Relaxed structures: P-3m1 PdTe2(0001) on Fm-3m BaTe(100)

5 cells of PdTe2(0001) on 3 of BaTe(100), with [1-100] along [001]; the film is strained by +3.9% and −0.1% in the plane and −2.2% along its normal. The learned potential PET-MAD placed the film on the substrate, for up to three pairs of terminations. DFT then relaxed up to 6 Å on each side of the interface, with the rest of the substrate held and the rest of the film rigid, and the same atoms of each slab alone.

The interface (18 Ba, 15 Pd and 48 Te atoms), relaxed in r2SCAN+rVV10:
81
Lattice="4.9642 4.9642 0 -9.9285 4.9642 0 0 0 48" pbc="T T F"
Te 0.005 0.005 7.31
Te -4.959 4.969 7.31
Te 0.005 4.969 7.31
Ba -2.476 2.485 7.39
Ba -7.44 7.449 7.39
Ba -2.476 7.449 7.39
Ba 0.006 0.006 10.791
Te -2.478 2.489 10.811
Te 2.486 2.489 10.811
Ba -4.958 4.97 10.791
Ba 0.006 4.97 10.791
Te -2.478 7.453 10.811
Te 0 0 14.313
Ba -2.482 2.482 14.313
Ba 2.482 2.482 14.313
Te -4.964 4.964 14.313
Te 0 4.964 14.313
Ba -2.482 7.446 14.313
Ba 0 0 17.823
Te -2.482 2.482 17.823
Te 2.482 2.482 17.823
Ba -4.964 4.964 17.823
Ba 0 4.964 17.823
Te -2.482 7.446 17.823
Ba -2.481 2.487 21.316
Ba 2.469 2.474 21.328
Ba -2.477 7.457 21.313
Te -4.961 4.976 21.355
Te 0.002 4.968 21.351
Te 4.952 4.957 21.36
Te -2.479 2.492 24.783
Te 2.444 2.459 24.825
Te -2.467 7.47 24.774
Ba 4.904 4.911 24.877
Ba -4.948 4.995 24.86
Ba -0.003 4.971 24.857
Te -5.879 3.265 27.949
Te -1.959 4.308 27.932
Te 2.019 5.276 27.945
Te -4.886 7.227 27.941
Te 1.042 1.288 27.975
Pd -3.597 2.591 29.287
Pd 0.362 3.589 29.27
Pd 4.33 4.572 29.28
Pd -6.584 5.573 29.276
Pd -2.615 6.573 29.296
Te -1.276 1.898 30.614
Te 2.667 2.909 30.632
Te -4.294 4.89 30.583
Te -0.308 5.872 30.586
Te -3.305 8.889 30.616
Te 0.948 1.227 33.003
Te -6.002 3.213 33.003
Te -2.03 4.206 33.003
Te 1.941 5.199 33.003
Te -5.009 7.184 33.003
Pd -3.703 2.536 34.328
Pd 0.269 3.529 34.328
Pd 4.24 4.522 34.328
Pd -6.681 5.514 34.328
Pd -2.71 6.507 34.328
Te -1.401 1.857 35.652
Te 2.57 2.849 35.652
Te -4.38 4.835 35.652
Te -0.408 5.828 35.652
Te -3.387 8.806 35.652
Te 0.877 1.157 38.051
Te -6.072 3.142 38.051
Te -2.101 4.135 38.051
Te 1.87 5.128 38.051
Te -5.08 7.114 38.051
Pd -3.775 2.461 39.359
Pd 0.196 3.454 39.359
Pd 4.168 4.447 39.359
Pd -6.754 5.44 39.359
Pd -2.782 6.433 39.359
Te -1.482 1.773 40.679
Te 2.489 2.766 40.679
Te -4.46 4.752 40.679
Te -0.489 5.744 40.679
Te -3.468 8.723 40.679

The strained slab of P-3m1 PdTe2(0001) alone (15 Pd and 30 Te atoms), relaxed in r2SCAN+rVV10:
45
Lattice="4.9642 4.9642 0 -9.9285 4.9642 0 0 0 25.92" pbc="T T F"
Te 1.051 1.293 6.613
Te -5.899 3.28 6.612
Te -1.928 4.273 6.614
Te 2.044 5.266 6.614
Te -4.906 7.252 6.613
Pd -3.607 2.593 7.932
Pd 0.365 3.585 7.932
Pd 4.336 4.578 7.931
Pd -6.584 5.571 7.931
Pd -2.613 6.564 7.93
Te -1.31 1.911 9.234
Te 2.662 2.905 9.235
Te -4.287 4.89 9.233
Te -0.318 5.882 9.235
Te -3.295 8.861 9.234
Te 0.977 1.214 11.633
Te -5.973 3.2 11.633
Te -2.002 4.193 11.633
Te 1.97 5.186 11.633
Te -4.98 7.172 11.633
Pd -3.674 2.523 12.958
Pd 0.297 3.516 12.958
Pd 4.269 4.509 12.958
Pd -6.653 5.502 12.958
Pd -2.681 6.494 12.958
Te -1.373 1.844 14.282
Te 2.599 2.837 14.282
Te -4.351 4.822 14.282
Te -0.38 5.815 14.282
Te -3.358 8.793 14.282
Te 0.906 1.144 16.681
Te -6.044 3.129 16.681
Te -2.073 4.122 16.681
Te 1.899 5.115 16.681
Te -5.051 7.101 16.681
Pd -3.747 2.448 17.988
Pd 0.225 3.441 17.988
Pd 4.196 4.434 17.988
Pd -6.725 5.427 17.988
Pd -2.754 6.42 17.988
Te -1.454 1.76 19.308
Te 2.518 2.753 19.308
Te -4.432 4.739 19.308
Te -0.461 5.731 19.308
Te -3.439 8.71 19.308
